Relaxed structures: Pm-3m TiTc(100) on P4/mmm TiAl(001)

4 cells of TiTc(100) on 5 of TiAl(001), with [001] along [120]; the film is strained by +1.6% and +1.6% in the plane and −1.0% along its normal. The learned potential PET-MAD placed the film on the substrate, for up to three pairs of terminations. DFT then relaxed up to 6 Å on each side of the interface, with the rest of the substrate held and the rest of the film rigid, and the same atoms of each slab alone.

The interface (15 Al, 16 Tc and 31 Ti atoms), relaxed in r2SCAN+rVV10:
62
Lattice="2.8062 5.6124 0 -5.6124 2.8062 0 0 0 35.84" pbc="T T F"
Al -1.406 1.404 6.772
Al -4.212 4.21 6.772
Al -1.406 4.21 6.772
Al 1.4 4.21 6.772
Al -1.406 7.016 6.772
Ti -0.001 0 8.684
Ti -2.808 2.806 8.684
Ti -0.001 2.806 8.684
Ti -2.808 5.612 8.684
Ti -0.002 5.612 8.684
Al -1.405 1.403 10.723
Al -4.211 4.209 10.723
Al -1.405 4.209 10.723
Al 1.402 4.209 10.723
Al -1.405 7.015 10.723
Ti -5.599 2.819 12.732
Ti -2.795 2.791 12.731
Ti -2.821 5.628 12.732
Ti -0.017 5.599 12.732
Ti -0.002 2.806 12.753
Al -1.503 1.295 14.705
Al -4.103 4.111 14.705
Al -1.513 4.306 14.705
Al 1.498 4.318 14.705
Al -1.405 7.015 14.871
Ti -0.001 2.806 16.131
Ti -2.395 2.453 17.072
Ti -5.263 3.219 17.072
Ti -0.355 5.199 17.07
Ti -3.221 5.965 17.07
Tc -0.006 2.807 18.563
Tc -1.408 7.016 18.584
Tc -2.813 4.21 18.693
Tc 1.398 5.613 18.693
Ti -2.128 2.141 20.178
Ti -4.954 3.492 20.178
Ti -0.673 4.927 20.178
Ti -3.499 6.278 20.178
Tc -0.008 2.806 21.666
Tc -2.814 4.21 21.704
Tc 1.395 5.613 21.704
Tc -1.411 7.016 21.669
Ti -2.116 2.112 23.206
Ti -4.927 3.505 23.206
Ti -0.703 4.914 23.206
Ti -3.514 6.307 23.205
Tc -0.007 2.807 24.743
Tc -2.814 4.21 24.743
Tc 1.396 5.613 24.743
Tc -1.411 7.016 24.743
Ti -2.109 2.107 26.217
Ti -4.916 3.51 26.217
Ti -0.706 4.913 26.217
Ti -3.513 6.316 26.217
Tc -0.005 2.806 27.858
Tc -2.811 4.209 27.858
Tc 1.398 5.612 27.858
Tc -1.408 7.015 27.858
Ti -2.107 2.102 29.119
Ti -4.913 3.505 29.119
Ti -0.704 4.908 29.119
Ti -3.51 6.311 29.119

The strained slab of Pm-3m TiTc(100) alone (16 Tc and 16 Ti atoms), relaxed in r2SCAN+rVV10:
32
Lattice="2.8062 5.6124 0 -5.6124 2.8062 0 0 0 24" pbc="T T F"
Tc 0.112 2.418 6.856
Tc -2.949 4.589 6.857
Tc 1.262 5.994 6.86
Tc -1.29 6.639 6.859
Ti -3.538 6.359 8.35
Ti -2.131 2.148 8.354
Ti -4.907 3.458 8.35
Ti -0.705 4.867 8.353
Tc -0.006 2.781 9.816
Tc -2.827 4.233 9.818
Tc 1.382 5.635 9.819
Tc -1.41 6.991 9.819
Ti -2.12 2.111 11.362
Ti -4.922 3.5 11.362
Ti -0.713 4.903 11.362
Ti -3.526 6.32 11.362
Tc -0.013 2.806 12.891
Tc -2.819 4.209 12.891
Tc 1.39 5.612 12.891
Tc -1.416 7.015 12.891
Ti -2.115 2.105 14.365
Ti -4.921 3.509 14.365
Ti -0.712 4.912 14.365
Ti -3.518 6.315 14.365
Tc -0.011 2.805 16.006
Tc -2.817 4.208 16.006
Tc 1.392 5.611 16.006
Tc -1.414 7.014 16.006
Ti -2.113 2.1 17.266
Ti -4.919 3.504 17.266
Ti -0.71 4.907 17.266
Ti -3.516 6.31 17.266

The interface (15 Al, 16 Tc and 31 Ti atoms), relaxed in r2SCAN+rVV10:
62
Lattice="2.8062 5.6124 0 -5.6124 2.8062 0 0 0 35.84" pbc="T T F"
Ti -2.811 2.805 6.775
Ti -0.005 2.805 6.775
Ti -2.811 5.611 6.775
Ti -0.005 5.611 6.775
Ti 2.801 5.611 6.775
Al -1.404 1.406 8.695
Al -4.211 4.212 8.695
Al -1.404 4.212 8.695
Al 1.402 4.212 8.695
Al -1.404 7.018 8.695
Ti -0.001 0 10.713
Ti -2.808 2.806 10.713
Ti -0.001 2.806 10.713
Ti -2.808 5.612 10.713
Ti -0.001 5.612 10.713
Al -1.395 1.416 12.728
Al -4.211 4.209 12.74
Al -1.413 4.196 12.728
Al 1.415 4.2 12.728
Al -1.418 7.024 12.728
Ti -0.001 5.612 14.658
Ti -0.037 0.035 14.788
Ti -2.844 2.77 14.788
Ti 0.035 2.841 14.788
Ti -2.772 5.575 14.788
Al -1.424 1.483 16.739
Al -1.383 4.127 16.738
Al 1.482 4.228 16.738
Al -1.486 6.994 16.739
Al -4.21 4.207 17.002
Tc -2.992 2.373 18.547
Tc 0.183 3.235 18.547
Tc -2.376 5.425 18.547
Tc 2.373 5.794 18.547
Ti -0.001 5.61 20.019
Ti -4.211 4.206 20.108
Ti -1.405 2.804 20.32
Ti -2.808 7.013 20.319
Tc -0.705 0.675 21.679
Tc -3.486 2.1 21.679
Tc 0.677 3.506 21.679
Tc -2.104 4.931 21.679
Ti -1.405 2.803 23.236
Ti -4.212 4.206 23.185
Ti -0.002 5.609 23.176
Ti -2.808 7.012 23.236
Tc -0.703 0.698 24.752
Tc -3.509 2.101 24.752
Tc 0.701 3.504 24.752
Tc -2.106 4.907 24.752
Ti -1.401 2.804 26.226
Ti -4.208 4.207 26.226
Ti 0.002 5.61 26.226
Ti -2.805 7.013 26.226
Tc -0.7 0.697 27.866
Tc -3.507 2.1 27.866
Tc 0.703 3.503 27.866
Tc -2.103 4.907 27.866
Ti -1.399 2.799 29.127
Ti -4.205 4.202 29.127
Ti 0.004 5.605 29.127
Ti -2.802 7.008 29.127
